Relaxed point defects in GaAs (F-43m)

Each is one defect in a periodic cell, named by the atoms that it adds and removes. Nearby atoms may have rearranged, and its site needn't be the most stable one. Unless it was free, the lattice is the bulk crystal's, which may come from another functional.

One As vacancy (As26Ga27, charge -3), loosely relaxed in r2SCAN+rVV10:
53
Lattice="-8.4689 0 8.4689 0 8.4689 8.4689 -8.4689 8.4689 0" pbc="T T T"
Ga -11.212 8.463 2.803
As -9.742 9.922 4.115
As -4.233 4.241 4.216
As -7.07 7.058 4.197
Ga -2.831 2.82 5.635
Ga -5.668 5.672 5.624
Ga -8.483 8.443 5.611
Ga -14.096 8.441 5.666
As -4.215 7.064 7.031
As -7.059 9.87 7.043
As -7.064 4.237 7.058
As -9.915 7.077 7.057
As -9.889 12.702 7.054
As -12.843 9.919 7.169
Ga -14.067 5.635 8.44
Ga -8.497 5.644 8.448
Ga -11.168 2.788 8.465
Ga -11.367 8.46 8.473
Ga -5.633 8.462 8.455
Ga -8.473 11.28 8.465
Ga -11.306 14.121 8.498
Ga -6.216 2.664 8.81
Ga -16.434 8.744 8.781
As -12.811 12.637 9.828
As -9.806 15.569 9.829
As -9.767 4.174 9.934
As -12.787 7.111 9.915
As -7.051 7.055 9.877
As -9.905 9.872 9.876
As -4.204 9.874 9.872
As -7.058 12.702 9.873
Ga -14.624 8.771 10.943
Ga -16.38 11.161 10.965
Ga -11.291 5.661 11.237
Ga -8.478 8.461 11.291
Ga -11.398 11.258 11.292
Ga -5.645 11.279 11.277
Ga -14.071 14.12 11.309
Ga -8.517 14.104 11.307
As -12.829 9.769 12.601
As -9.905 7.066 12.71
As -7.051 9.868 12.707
As -9.917 12.64 12.689
As -15.497 12.716 12.708
As -12.648 15.549 12.7
Ga -8.461 5.666 14.112
Ga -11.291 8.593 14.109
Ga -14.069 11.267 14.077
Ga -11.285 14.082 14.113
Ga -8.497 11.268 14.152
As -12.649 12.642 15.541
As -15.512 15.513 15.533
As -9.742 9.763 15.62

One As vacancy (As26Ga27, charge +1), relaxed in r2SCAN+rVV10:
53
Lattice="-8.4689 0 8.4689 0 8.4689 8.4689 -8.4689 8.4689 0" pbc="T T T"
Ga -2.823 0.034 2.829
Ga -2.793 5.618 2.847
Ga -5.407 8.259 3.054
As -4.23 4.217 4.231
As -9.805 9.908 4.153
As -7.077 7.028 4.258
Ga -5.635 0.032 5.638
Ga -8.452 2.861 5.617
Ga -0.022 5.625 5.618
Ga -11.297 5.678 5.634
Ga -8.479 8.502 5.637
Ga -11.287 11.29 5.644
Ga -5.672 11.322 5.65
Ga -5.612 5.615 5.675
Ga -2.81 8.46 5.651
As -9.893 7.094 7.036
As -7.069 4.23 7.084
As -4.23 7.068 7.06
As -12.78 9.909 7.125
As -7.05 9.882 7.051
As -9.873 12.689 7.056
Ga -0.17 8.347 8.294
Ga -2.838 5.624 8.44
Ga -8.489 5.683 8.441
Ga -11.294 8.503 8.448
Ga -11.316 2.86 8.477
Ga -5.653 8.474 8.47
Ga -8.467 11.276 8.462
Ga -5.665 14.092 8.472
Ga -14.318 11.228 8.642
As -12.676 7.031 9.846
As -9.85 4.23 9.859
As -7.059 7.063 9.871
As -9.88 9.882 9.878
As -4.234 9.885 9.868
As -12.744 12.691 9.878
As -7.054 12.681 9.875
As -9.889 15.518 9.905
Ga -16.763 11.232 11.084
Ga -5.633 5.676 11.296
Ga -8.459 8.475 11.276
Ga -11.277 11.322 11.259
Ga -5.642 11.279 11.288
Ga -8.452 14.092 11.271
As -9.873 7.068 12.696
As -12.669 9.937 12.728
As -7.063 9.886 12.696
As -15.522 12.693 12.653
As -9.888 12.729 12.695
As -12.699 15.56 12.701
As -9.901 9.949 15.499
As -12.706 12.727 15.509
As -15.501 15.518 15.507

One As vacancy (As26Ga27, charge -1), loosely relaxed in r2SCAN+rVV10:
53
Lattice="-8.4689 0 8.4689 0 8.4689 8.4689 -8.4689 8.4689 0" pbc="T T T"
Ga -0.071 2.904 2.851
As -4.244 4.245 4.218
As -7.07 7.073 4.199
As -9.88 9.856 4.238
Ga -2.82 2.882 5.645
Ga -5.653 5.689 5.607
Ga -8.459 8.428 5.651
As -7.094 4.234 7.011
As -9.894 7.028 7.044
As -4.23 7.064 7.043
As -12.698 9.858 7.051
As -7.062 9.868 7.056
As -9.86 12.723 7.07
Ga -5.66 2.875 8.39
Ga -8.47 5.636 8.457
Ga -2.774 5.716 8.469
Ga -11.286 8.434 8.475
Ga -5.646 8.457 8.464
Ga -8.453 11.293 8.478
Ga -16.456 8.785 8.902
As -9.906 4.23 9.841
As -7.058 7.04 9.873
As -12.739 7.084 9.869
As -9.876 9.87 9.871
As -4.235 9.87 9.878
As -12.706 12.677 9.87
As -7.054 12.724 9.877
As -9.789 15.604 9.884
Ga -14.503 8.631 10.921
Ga -11.324 5.69 11.279
Ga -8.466 8.46 11.286
Ga -11.347 11.215 11.312
Ga -5.656 11.292 11.274
Ga -14.115 14.096 11.278
Ga -8.508 14.096 11.327
Ga -11.292 16.909 11.276
As -12.831 9.738 12.57
As -9.884 7.064 12.701
As -7.048 9.868 12.696
As -9.902 12.626 12.704
As -15.513 12.693 12.713
As -12.689 15.489 12.696
Ga -11.297 8.541 14.102
Ga -14.082 11.214 14.063
Ga -8.52 11.205 14.148
Ga -11.292 14.053 14.107
Ga -14.109 16.903 14.096
Ga -8.459 5.718 14.159
As -12.687 12.625 15.504
As -9.748 9.714 15.647
As -15.5 15.592 15.597
Ga -11.241 11.201 16.883
Ga -14.067 14.094 16.897

One As vacancy (As26Ga27, charge -2, atomic moments summing to 0.6 μB), loosely relaxed in r2SCAN+rVV10:
53
Lattice="-8.4689 0 8.4689 0 8.4689 8.4689 -8.4689 8.4689 0" pbc="T T T"
Ga -11.228 8.475 2.821
As -9.741 9.954 4.093
As -4.237 4.235 4.224
As -7.083 7.037 4.193
Ga -2.824 2.829 5.639
Ga -5.655 5.673 5.624
Ga -8.479 8.468 5.584
Ga -8.487 2.77 5.723
Ga -14.1 8.47 5.693
As -9.921 7.105 7.018
As -4.224 7.076 7.033
As -7.06 9.873 7.029
As -7.073 4.26 7.067
As -9.877 12.703 7.055
As -12.841 9.954 7.186
Ga -11.192 2.765 8.447
Ga -8.507 5.696 8.425
Ga -2.815 5.675 8.463
Ga -11.356 8.473 8.458
Ga -5.642 8.475 8.457
Ga -8.468 11.275 8.464
Ga -6.04 2.829 8.814
Ga -16.472 8.567 8.893
As -9.848 4.25 9.868
As -12.743 7.049 9.861
As -7.055 7.068 9.875
As -9.903 9.874 9.872
As -4.209 9.872 9.875
As -12.735 12.717 9.881
As -7.056 12.687 9.875
As -9.833 15.518 9.895
Ga -8.095 2.838 10.935
Ga -14.562 8.568 10.865
Ga -11.301 5.67 11.276
Ga -8.472 8.475 11.288
Ga -11.383 11.24 11.301
Ga -5.645 11.274 11.283
Ga -8.518 14.047 11.335
Ga -14.073 14.168 11.321
As -12.863 9.74 12.543
As -9.894 7.076 12.708
As -7.051 9.871 12.718
As -9.915 12.603 12.727
As -15.504 12.732 12.684
As -12.655 15.573 12.732
Ga -14.093 11.242 14.03
Ga -8.468 5.678 14.12
Ga -11.291 8.577 14.108
Ga -11.289 14.074 14.11
As -12.66 12.603 15.496
As -15.489 15.505 15.557
As -9.71 9.728 15.681
Ga -14.056 14.047 16.891

One As vacancy (As26Ga27, charge -4, atomic moments summing to 0.6 μB), relaxed in r2SCAN+rVV10:
53
Lattice="-8.4689 0 8.4689 0 8.4689 8.4689 -8.4689 8.4689 0" pbc="T T T"
Ga -5.643 2.832 2.815
Ga -8.507 5.673 2.847
Ga -11.25 8.436 2.829
As -4.234 4.269 4.22
As -7.038 7.118 4.165
As -9.821 9.899 4.172
Ga -2.83 2.823 5.634
Ga -5.706 5.679 5.629
Ga -8.488 8.432 5.609
Ga -8.472 2.811 5.716
Ga -14.09 8.433 5.668
As -4.221 7.077 7.026
As -7.067 9.878 7.036
As -6.991 4.179 7.115
As -9.874 7.027 7.064
As -12.763 9.898 7.108
As -9.888 12.731 7.05
Ga -14.072 5.673 8.432
Ga -11.332 8.434 8.449
Ga -11.189 2.805 8.468
Ga -8.467 5.583 8.463
Ga -5.638 8.471 8.454
Ga -8.473 11.302 8.459
Ga -11.307 14.139 8.512
Ga -14.559 10.967 8.849
Ga -16.474 8.839 8.87
As -12.787 12.638 9.812
As -9.825 15.582 9.838
As -7.052 7.049 9.876
As -12.771 7.127 9.909
As -9.898 9.879 9.865
As -4.213 9.877 9.884
As -7.057 12.727 9.872
As -9.784 4.163 9.954
Ga -14.6 8.882 10.847
Ga -16.495 10.984 10.933
Ga -11.288 5.676 11.219
Ga -8.475 8.471 11.29
Ga -11.376 11.281 11.292
Ga -14.102 14.064 11.293
As -12.821 9.791 12.587
As -9.901 7.079 12.712
As -7.044 9.875 12.712
As -9.884 12.645 12.7
As -15.568 12.663 12.652
As -12.69 15.498 12.697
Ga -14.094 11.284 14.047
Ga -11.295 8.61 14.105
Ga -16.895 14.146 14.108
Ga -11.283 14.072 14.114
As -12.677 12.646 15.533
As -9.757 9.779 15.63
As -15.541 15.571 15.564

One Ga vacancy (As27Ga26, charge -3), relaxed in r2SCAN+rVV10:
53
Lattice="-8.4689 0 8.4689 0 8.4689 8.4689 -8.4689 8.4689 0" pbc="T T T"
As -4.241 4.263 4.23
As -7.075 7.071 4.188
As -9.902 9.891 4.205
Ga -5.663 5.694 5.645
Ga -8.483 8.474 5.615
Ga -2.814 2.848 5.653
As -7.049 4.224 7.045
As -12.728 9.891 7.038
As -9.887 7.05 7.051
As -4.206 7.066 7.064
As -7.062 9.879 7.055
As -9.878 12.755 7.062
Ga -8.472 5.62 8.468
Ga -11.319 8.475 8.458
Ga -5.627 8.473 8.475
Ga -14.196 11.219 8.532
Ga -8.475 11.319 8.466
Ga -11.259 14.168 8.569
As -15.743 9.721 9.659
As -9.786 15.672 9.759
As -9.894 4.223 9.892
As -7.055 7.048 9.887
As -12.744 7.07 9.868
As -9.882 9.879 9.882
As -4.219 9.89 9.898
As -12.719 12.668 9.863
As -7.072 12.758 9.868
Ga -14.21 8.583 11.194
Ga -16.873 11.218 11.209
Ga -8.586 14.175 11.237
Ga -11.29 5.693 11.281
Ga -8.463 8.472 11.319
Ga -11.314 11.288 11.32
Ga -5.671 11.317 11.273
Ga -14.11 14.073 11.301
Ga -11.263 16.849 11.251
As -9.874 7.066 12.742
As -12.7 9.826 12.709
As -7.042 9.889 12.728
As -15.549 12.669 12.692
As -9.854 12.667 12.722
As -12.703 15.507 12.705
Ga -14.091 11.288 14.093
Ga -11.3 14.069 14.107
Ga -11.195 8.575 14.218
Ga -8.538 11.205 14.206
Ga -16.836 14.17 14.159
Ga -14.153 16.85 14.15
As -12.684 12.665 15.553
As -15.639 15.672 15.632
As -9.648 9.69 15.767
Ga -14.162 14.172 16.827
Ga -11.206 11.205 16.874

One Ga vacancy (As27Ga26, charge -2, atomic moments summing to 0.6 μB), relaxed in r2SCAN+rVV10:
53
Lattice="-8.4689 0 8.4689 0 8.4689 8.4689 -8.4689 8.4689 0" pbc="T T T"
As -4.241 4.261 4.229
As -7.061 7.076 4.197
As -9.882 9.9 4.212
Ga -2.823 2.845 5.645
Ga -5.665 5.686 5.647
Ga -8.477 8.472 5.622
As -7.052 4.216 7.049
As -9.882 7.053 7.056
As -4.214 7.07 7.051
As -12.723 9.9 7.059
As -7.059 9.883 7.051
As -9.884 12.734 7.055
Ga -8.472 5.619 8.468
Ga -11.314 8.472 8.464
Ga -5.634 8.47 8.468
Ga -14.207 11.225 8.544
Ga -8.475 11.312 8.465
Ga -11.28 14.152 8.525
As -15.751 9.692 9.655
As -9.819 15.609 9.797
As -9.89 4.216 9.888
As -12.738 7.076 9.881
As -7.06 7.052 9.881
As -9.886 9.883 9.884
As -4.225 9.899 9.875
As -12.722 12.672 9.872
As -7.068 12.737 9.874
Ga -14.207 8.594 11.199
Ga -16.862 11.226 11.2
Ga -11.288 5.687 11.279
Ga -8.47 8.471 11.311
Ga -11.315 11.291 11.32
Ga -5.661 11.316 11.281
Ga -14.113 14.094 11.295
Ga -8.543 14.157 11.266
Ga -11.266 16.924 11.254
As -9.886 7.07 12.733
As -12.698 9.83 12.71
As -7.064 9.899 12.721
As -15.537 12.672 12.687
As -9.864 12.67 12.728
As -12.703 15.52 12.705
Ga -14.088 11.291 14.093
Ga -11.296 14.089 14.113
Ga -16.877 14.153 14.133
Ga -14.151 16.924 14.146
Ga -11.196 8.583 14.215
Ga -8.55 11.212 14.217
As -12.68 12.669 15.545
As -15.605 15.608 15.596
As -9.641 9.662 15.771
Ga -11.194 11.211 16.864
Ga -14.14 14.154 16.872

One interstitial As atom (As28Ga27, charge +1), loosely relaxed in r2SCAN+rVV10:
55
Lattice="-8.4689 0 8.4689 0 8.4689 8.4689 -8.4689 8.4689 0" pbc="T T T"
As -0.509 1.803 1.681
Ga -5.607 2.802 2.815
Ga -11.203 8.528 2.81
Ga -2.794 5.571 2.912
Ga -8.642 11.433 3.616
As -7.085 7.132 4.177
As -4.251 4.212 4.284
As -10.113 9.848 4.614
Ga -5.656 5.733 5.582
Ga -14.054 8.445 5.609
Ga -8.453 8.442 5.726
Ga -5.584 11.243 5.67
Ga -11.441 11.349 5.885
As -7.053 4.272 6.952
As -4.203 7.072 7.018
As -9.862 6.997 7.092
As -7.028 9.882 7.074
As -9.847 12.727 7.093
As -12.74 9.817 7.159
Ga -5.568 2.987 8.347
Ga -5.59 8.476 8.45
Ga -14.036 5.584 8.469
Ga -8.384 5.628 8.454
Ga -2.773 5.711 8.462
Ga -11.246 8.424 8.506
Ga -8.44 11.292 8.481
As -15.252 9.714 9.44
As -9.819 4.197 9.844
As -9.785 15.569 9.843
As -12.631 6.973 9.9
As -7.014 7.067 9.85
As -9.849 9.872 9.878
As -4.184 9.885 9.863
As -12.645 12.744 9.852
As -7.005 12.687 9.879
Ga -5.577 5.693 11.23
Ga -14.09 8.469 11.224
Ga -8.431 14.111 11.249
Ga -8.431 8.456 11.269
Ga -11.266 11.297 11.259
As -12.696 9.883 12.64
As -9.822 7.025 12.682
As -7.005 9.846 12.679
As -9.846 12.71 12.654
As -12.626 15.535 12.665
As -15.37 12.787 12.78
Ga -11.288 8.447 14.021
Ga -8.439 11.271 14.031
Ga -16.91 14.092 14.111
Ga -11.251 14.101 14.081
As -9.844 9.834 15.398
As -15.399 15.387 15.423
As -12.637 12.678 15.494
Ga -8.383 8.315 16.659
Ga -11.251 11.242 16.856

One interstitial As atom (As28Ga27, charge +3), relaxed in r2SCAN+rVV10:
55
Lattice="-8.4689 0 8.4689 0 8.4689 8.4689 -8.4689 8.4689 0" pbc="T T T"
Ga -2.937 5.738 2.938
Ga -5.555 8.356 2.914
Ga -8.478 11.287 2.978
As -4.234 4.179 4.235
As -7.097 7.039 4.229
As -9.909 9.842 4.261
Ga -5.525 5.74 5.533
Ga -2.909 8.351 5.56
Ga -8.466 8.474 5.659
Ga -11.27 11.284 5.669
Ga -5.669 11.271 5.666
Ga -8.476 14.08 5.675
As -7.002 4.255 7.008
As -9.915 7.073 7.023
As -12.68 9.843 7.029
As -4.224 7.038 7.103
As -7.062 9.865 7.062
As -9.87 12.678 7.071
As -8.467 2.846 8.466
Ga -8.475 5.796 8.467
Ga -11.281 8.473 8.472
Ga -5.663 8.472 8.465
Ga -13.958 11.286 8.466
Ga -8.469 11.264 8.47
Ga -2.982 11.286 8.471
Ga -11.263 14.081 8.468
Ga -5.679 14.085 8.471
Ga -8.475 16.792 8.47
As -12.712 7.038 9.839
As -9.934 4.253 9.933
As -7.03 7.07 9.909
As -15.487 9.83 9.921
As -4.264 9.844 9.905
As -9.878 9.865 9.876
As -12.678 12.724 9.912
As -7.069 12.681 9.87
As -9.908 15.502 9.909
Ga -8.477 8.47 11.276
Ga -11.274 11.271 11.272
Ga -5.671 11.284 11.268
Ga -14.109 14.116 11.304
Ga -8.466 14.084 11.264
Ga -11.306 16.927 11.299
As -9.84 7.036 12.712
As -7.036 9.845 12.676
As -12.701 9.904 12.709
As -15.502 12.721 12.731
As -9.912 12.726 12.677
As -12.709 15.526 12.702
Ga -8.472 11.286 13.959
Ga -11.312 14.117 14.101
Ga -14.114 16.927 14.105
As -9.925 9.827 15.491
As -12.735 12.724 15.498
As -15.508 15.502 15.502

One interstitial As atom (As28Ga27, charge -1), loosely relaxed in r2SCAN+rVV10:
55
Lattice="-8.4689 0 8.4689 0 8.4689 8.4689 -8.4689 8.4689 0" pbc="T T T"
Ga -8.448 11.245 2.804
As -4.21 4.195 4.213
As -7.042 7.034 4.191
As -9.873 9.84 4.193
Ga -5.575 0.245 5.58
Ga -8.465 2.885 5.606
Ga -5.606 5.649 5.607
Ga -8.452 8.45 5.612
Ga -11.265 11.244 5.619
As -7.034 4.258 7.034
As -9.875 7.036 7.023
As -4.19 7.035 7.044
As -7.031 9.841 7.034
As -9.88 12.622 6.99
As -12.657 9.933 7.084
As -7.95 15.029 7.954
Ga -11.273 8.446 8.444
Ga -8.442 11.268 8.443
Ga -11.228 14.08 8.439
Ga -8.497 0.243 8.492
Ga -5.606 2.888 8.464
Ga -8.461 5.65 8.461
Ga -5.612 8.45 8.455
Ga -2.798 11.244 8.454
As -9.853 4.197 9.859
As -12.683 7.037 9.851
As -7.024 7.037 9.877
As -4.187 9.835 9.878
As -15.454 9.93 9.877
As -9.857 9.858 9.858
As -6.98 12.616 9.877
As -12.663 12.721 9.879
As -9.87 15.517 9.877
Ga -8.431 14.072 11.225
Ga -11.269 5.605 11.267
Ga -14.091 8.445 11.26
Ga -8.447 8.448 11.274
Ga -5.613 11.24 11.267
Ga -11.27 11.269 11.267
Ga -14.103 14.082 11.314
Ga -11.262 16.87 11.272
As -9.854 7.038 12.683
As -12.68 9.857 12.679
As -7.082 9.93 12.662
As -15.551 12.626 12.664
As -9.875 12.718 12.659
As -12.662 15.522 12.666
Ga -8.446 5.657 14.102
Ga -11.265 8.446 14.089
Ga -14.09 11.271 14.094
Ga -11.308 14.078 14.1
As -14.589 15.032 14.583
As -9.88 9.929 15.456
As -12.651 12.619 15.554
Ga -14.096 14.123 16.904

One interstitial As atom (As28Ga27, charge -3), relaxed in r2SCAN+rVV10:
55
Lattice="-8.4689 0 8.4689 0 8.4689 8.4689 -8.4689 8.4689 0" pbc="T T T"
Ga -8.454 11.247 2.843
As -4.201 4.188 4.203
As -7.051 6.988 4.183
As -9.88 9.812 4.188
Ga -5.621 5.609 5.622
Ga -8.453 8.419 5.609
Ga -2.78 8.425 5.647
Ga -11.229 11.246 5.615
Ga -6.194 0.553 6.205
As -7.036 4.191 7.035
As -9.881 6.994 7.013
As -7.027 9.81 7.038
As -9.846 12.637 6.987
As -4.183 6.986 7.058
As -12.626 9.94 7.057
Ga -7.871 0.551 7.881
As -8.071 15.167 8.049
Ga -8.448 5.613 8.447
Ga -11.287 8.432 8.422
Ga -8.438 11.258 8.445
Ga -5.603 8.417 8.466
Ga -2.833 11.244 8.458
Ga -14.033 11.314 8.505
Ga -11.208 14.038 8.494
As -12.716 7.021 9.819
As -9.845 9.814 9.849
As -9.831 15.505 9.83
As -9.862 4.188 9.868
As -7.011 6.987 9.886
As -4.178 9.811 9.891
As -15.478 9.941 9.913
As -6.978 12.636 9.852
As -12.649 12.685 9.887
Ga -14.112 8.431 11.25
Ga -5.613 11.24 11.237
Ga -8.489 14.039 11.208
Ga -11.275 5.628 11.262
Ga -8.422 8.428 11.287
Ga -11.269 11.22 11.266
Ga -14.043 14.039 11.328
Ga -11.259 16.775 11.276
As -7.062 9.934 12.635
As -9.891 12.687 12.646
As -9.829 7.018 12.706
As -12.684 9.814 12.691
As -15.548 12.64 12.695
As -12.707 15.507 12.705
Ga -8.514 11.315 14.03
Ga -11.325 14.042 14.044
Ga -14.089 11.257 14.097
Ga -16.804 14.212 14.202
As -14.485 15.171 14.465
As -9.909 9.932 15.482
As -12.68 12.636 15.554
Ga -14.213 14.211 16.786

One interstitial As atom (As28Ga27, charge +2, atomic moments summing to 0.6 μB), loosely relaxed in r2SCAN+rVV10:
55
Lattice="-8.4689 0 8.4689 0 8.4689 8.4689 -8.4689 8.4689 0" pbc="T T T"
Ga -5.672 8.465 2.797
Ga -2.96 5.772 2.944
Ga -11.267 8.417 2.862
Ga -8.458 11.259 2.91
As -7.078 7.064 4.205
As -4.219 4.191 4.252
As -9.886 9.848 4.264
Ga -5.527 5.769 5.514
Ga -2.937 8.379 5.538
Ga -14.079 8.419 5.674
Ga -8.455 8.46 5.657
Ga -11.263 11.271 5.677
Ga -5.661 11.26 5.655
Ga -8.464 14.081 5.679
As -6.903 4.259 6.975
As -9.903 7.064 7.038
As -4.215 7.04 7.095
As -12.677 9.85 7.055
As -7.054 9.855 7.072
As -9.864 12.676 7.078
As -8.795 3.201 8.151
Ga -8.451 5.826 8.487
Ga -11.283 8.462 8.484
Ga -5.648 8.463 8.473
Ga -14.032 11.26 8.484
Ga -8.458 11.264 8.481
Ga -2.995 11.253 8.501
Ga -11.263 14.08 8.479
Ga -5.657 14.082 8.481
Ga -8.454 16.851 8.487
As -12.734 7.066 9.86
As -6.998 7.064 9.944
As -4.251 9.807 9.948
As -15.537 9.878 9.873
As -9.868 9.857 9.885
As -12.679 12.696 9.894
As -7.05 12.673 9.887
As -9.879 15.492 9.901
As -9.966 4.258 10.04
Ga -8.468 8.465 11.293
Ga -11.284 11.259 11.279
Ga -5.648 11.278 11.29
Ga -14.084 14.072 11.326
Ga -8.456 14.081 11.283
As -9.846 7.042 12.727
As -6.991 9.809 12.688
As -12.736 9.883 12.673
As -15.517 12.697 12.73
As -9.891 12.691 12.683
As -12.681 15.483 12.73
Ga -8.438 11.253 13.946
Ga -11.277 14.069 14.13
As -9.93 9.74 15.479
As -12.726 12.693 15.516
As -15.509 15.493 15.53

One interstitial As atom (As28Ga27, charge -2, atomic moments summing to 0.5 μB), relaxed in r2SCAN+rVV10:
55
Lattice="-8.4689 0 8.4689 0 8.4689 8.4689 -8.4689 8.4689 0" pbc="T T T"
Ga -5.641 8.43 2.797
Ga -8.47 11.249 2.829
As -4.203 4.201 4.202
As -7.055 6.998 4.195
As -9.882 9.82 4.185
Ga -5.629 5.609 5.624
Ga -8.458 8.432 5.608
Ga -11.242 11.246 5.596
Ga -5.624 11.251 5.627
Ga -2.791 8.422 5.651
Ga -6.185 0.555 6.206
As -7.035 4.187 7.032
As -9.869 6.997 7.012
As -7.031 9.819 7.035
As -9.875 12.631 7.006
As -4.2 6.992 7.056
As -12.619 9.941 7.066
Ga -7.857 0.556 7.895
As -8.028 15.128 8.019
Ga -8.443 5.608 8.439
Ga -11.271 8.433 8.42
Ga -8.443 11.252 8.439
Ga -5.609 8.428 8.462
Ga -2.821 11.243 8.472
Ga -14.027 11.325 8.507
Ga -11.229 14.061 8.502
As -12.705 7.034 9.826
As -9.826 15.529 9.81
As -9.864 4.201 9.867
As -7.013 6.992 9.872
As -9.848 9.818 9.855
As -4.187 9.821 9.886
As -15.46 9.944 9.924
As -7.01 12.639 9.869
As -12.645 12.692 9.894
Ga -5.601 11.248 11.244
Ga -8.505 14.07 11.224
Ga -11.273 5.631 11.264
Ga -8.421 8.423 11.276
Ga -11.267 11.227 11.269
Ga -14.036 14.063 11.312
Ga -11.267 16.784 11.272
As -7.066 9.927 12.629
As -9.889 12.691 12.647
As -9.831 7.023 12.706
As -12.677 9.817 12.691
As -15.528 12.634 12.669
As -12.722 15.527 12.718
Ga -8.512 11.312 14.031
Ga -11.309 14.066 14.031
Ga -16.86 14.11 14.153
As -14.522 15.131 14.504
As -9.907 9.92 15.483
As -12.655 12.631 15.528
Ga -14.145 14.124 16.843

One interstitial Ga atom (As27Ga28, charge +3), relaxed in r2SCAN+rVV10:
55
Lattice="-8.4689 0 8.4689 0 8.4689 8.4689 -8.4689 8.4689 0" pbc="T T T"
Ga -2.683 2.704 0.055
Ga -5.639 5.611 0.153
Ga -2.664 0.076 2.676
Ga -0.037 2.71 2.695
Ga -5.624 2.822 2.83
Ga -8.452 5.636 2.847
Ga -2.836 5.622 2.836
Ga -5.638 8.43 2.853
As -4.227 4.216 4.232
As -7.043 7.029 4.245
As -9.841 9.875 4.251
Ga -5.607 0.141 5.599
Ga -8.445 2.838 5.628
Ga -2.828 2.819 5.628
Ga -5.636 5.621 5.641
Ga -0.153 5.617 5.641
Ga -8.445 8.431 5.635
Ga -2.848 8.433 5.638
Ga -11.169 5.676 5.654
Ga -5.672 11.143 5.677
As -7.042 4.221 7.044
As -4.237 7.032 7.047
As -9.853 7.08 7.097
As -7.094 9.833 7.097
As -12.663 9.888 7.078
As -9.917 12.659 7.084
Ga -5.624 2.839 8.445
Ga -8.439 5.62 8.439
Ga -5.631 8.433 8.446
Ga -8.476 0.045 8.486
Ga -2.843 5.638 8.456
Ga -11.281 8.475 8.488
Ga -8.482 11.281 8.481
As -15.452 9.838 9.845
As -9.813 15.472 9.818
As -9.861 4.256 9.874
As -12.67 7.067 9.903
As -7.099 7.087 9.851
As -9.898 9.896 9.891
As -4.246 9.868 9.854
As -12.693 12.692 9.885
As -7.083 12.657 9.918
Ga -5.653 5.687 11.167
Ga -8.495 8.479 11.276
Ga -11.301 11.292 11.3
As -12.63 15.618 12.632
As -9.903 7.069 12.669
As -12.693 9.865 12.695
As -7.081 9.892 12.658
As -15.585 12.657 12.706
As -9.881 12.689 12.695
Ga -14.01 14.073 14.023
As -9.838 9.834 15.461
As -15.468 15.441 15.469
As -12.69 12.641 15.6

One interstitial Ga atom (As27Ga28, charge +1), relaxed in r2SCAN+rVV10:
55
Lattice="-8.4689 0 8.4689 0 8.4689 8.4689 -8.4689 8.4689 0" pbc="T T T"
Ga -0.013 0.012 0.018
Ga -2.819 2.82 0.034
Ga -5.675 5.674 0.039
Ga -2.818 0.021 2.821
Ga -5.654 2.84 2.845
Ga -0.027 2.822 2.825
Ga -8.461 5.67 2.82
Ga -2.838 5.666 2.84
Ga -5.68 8.462 2.823
As -9.903 9.899 4.248
As -4.25 4.259 4.251
As -7.076 7.071 4.254
Ga -8.491 8.491 5.633
Ga -5.673 0.017 5.675
Ga -8.468 2.82 5.676
Ga -2.846 2.841 5.653
Ga -11.217 5.732 5.748
Ga -5.663 5.666 5.662
Ga -0.032 5.672 5.676
Ga -2.82 8.465 5.681
Ga -5.752 11.208 5.761
As -7.073 4.258 7.074
As -9.853 7.125 7.113
As -4.253 7.072 7.076
As -7.136 9.842 7.136
As -12.72 9.896 7.063
As -9.902 12.716 7.061
Ga -5.675 2.821 8.468
Ga -8.482 5.644 8.486
Ga -2.819 5.671 8.46
Ga -11.334 8.489 8.477
Ga -5.635 8.487 8.491
Ga -8.488 11.338 8.485
As -9.835 9.84 9.838
As -12.705 12.708 9.846
As -9.892 4.26 9.898
As -12.713 7.074 9.897
As -7.105 7.118 9.864
As -15.542 9.892 9.894
As -4.248 9.895 9.904
As -7.063 12.714 9.903
As -9.888 15.535 9.89
Ga -5.734 5.731 11.224
Ga -11.217 11.207 11.215
Ga -8.476 8.486 11.337
As -9.892 7.072 12.718
As -12.718 9.839 12.72
As -7.061 9.895 12.722
As -15.583 12.708 12.73
Ga -12.714 12.678 12.728
As -9.847 12.71 12.711
As -12.707 15.577 12.721
As -9.889 9.89 15.548
As -15.544 15.538 15.549
As -12.722 12.71 15.594
